Relaxed structures from a DFT study of the etch step (*Si)GeCl3 + *Si-Cl → *Si-*Si + GeCl4(g), where the two that stay were already bonded before the step (GeCl4 leaving, with a neighbour's Cl; once the site has reacted with 2 Cl2; Ge in place of the reacting Si atom) on Si(100)-(2×1), with one Cl on each dimer atom

They can include metastable forms and reference structures, such as a clean host or a free molecule. Learned potentials proposed many of the starting structures, and made any amorphous part.

A slab (Cl8H16Si55), relaxed in r2SCAN+rVV10 with the first 32 atoms held:
79
Lattice="10.8715 0 0 0 10.8715 0 0 0 27.5" pbc="T T F"
H 0.805 0.805 6.004
H 6.24 0.804 6
H 1.913 1.913 6.004
H 7.35 1.914 6
H 3.523 3.523 6.004
H 8.958 3.522 6
H 4.63 4.63 6.004
H 10.068 4.632 6
H 0.804 6.24 6
H 6.241 6.241 6.004
H 1.914 7.35 6
H 7.348 7.348 6.004
H 3.522 8.958 6
H 8.959 8.959 6.004
H 4.632 10.068 6
H 10.066 10.066 6.004
Si 0 0 6.927
Si 5.436 0 6.927
Si 2.718 2.718 6.927
Si 8.154 2.718 6.927
Si 0 5.436 6.927
Si 5.436 5.436 6.927
Si 2.718 8.154 6.927
Si 8.154 8.154 6.927
Si 4.077 1.359 8.286
Si 9.513 1.359 8.286
Si 1.359 4.077 8.286
Si 6.795 4.077 8.286
Si 4.077 6.795 8.286
Si 9.513 6.795 8.286
Si 1.359 9.513 8.286
Si 6.795 9.513 8.286
Si 2.731 0.005 9.646
Si 8.137 0.018 9.649
Si 5.469 2.68 9.648
Si 10.857 2.731 9.635
Si 8.15 5.421 9.637
Si 2.693 5.46 9.634
Si 0.026 8.135 9.649
Si 5.42 8.168 9.64
Si 4.07 4.069 10.897
Si 9.516 9.512 10.937
Si 1.362 1.387 10.964
Si 9.469 4.038 11.022
Si 6.78 6.792 10.957
Si 4.104 9.546 11.041
Si 6.802 1.342 11.102
Si 1.366 6.787 11.078
Si 0.003 0.006 12.264
Si 2.748 2.765 12.287
Si 5.411 5.367 12.268
Si 8.131 8.176 12.264
Si 10.782 5.416 12.377
Si 2.758 8.19 12.424
Si 8.169 2.695 12.496
Si 5.459 10.842 12.507
Si 4.492 7.059 13.541
Si 1.298 4.026 13.649
Si 4.017 1.414 13.73
Si 6.763 4.153 13.737
Si 9.415 6.824 13.683
Si 1.341 9.582 13.699
Si 9.578 1.252 13.793
Si 6.84 9.384 13.819
Cl 2.247 5.53 14.799
Si 10.469 8.544 14.859
Si 2.225 0.503 14.953
Si 0.512 2.217 14.97
Si 7.598 5.995 14.952
Si 8.755 10.229 14.991
Si 5.374 2.801 15.054
Si 5.896 7.7 15.226
Cl 6.606 1.554 16.122
Cl 4.367 3.836 16.51
Cl 0.21 7.941 16.733
Cl 8.213 5.342 16.82
Cl 2.767 0.009 16.877
Cl 0.089 2.777 16.9
Cl 8.63 10.364 17.055
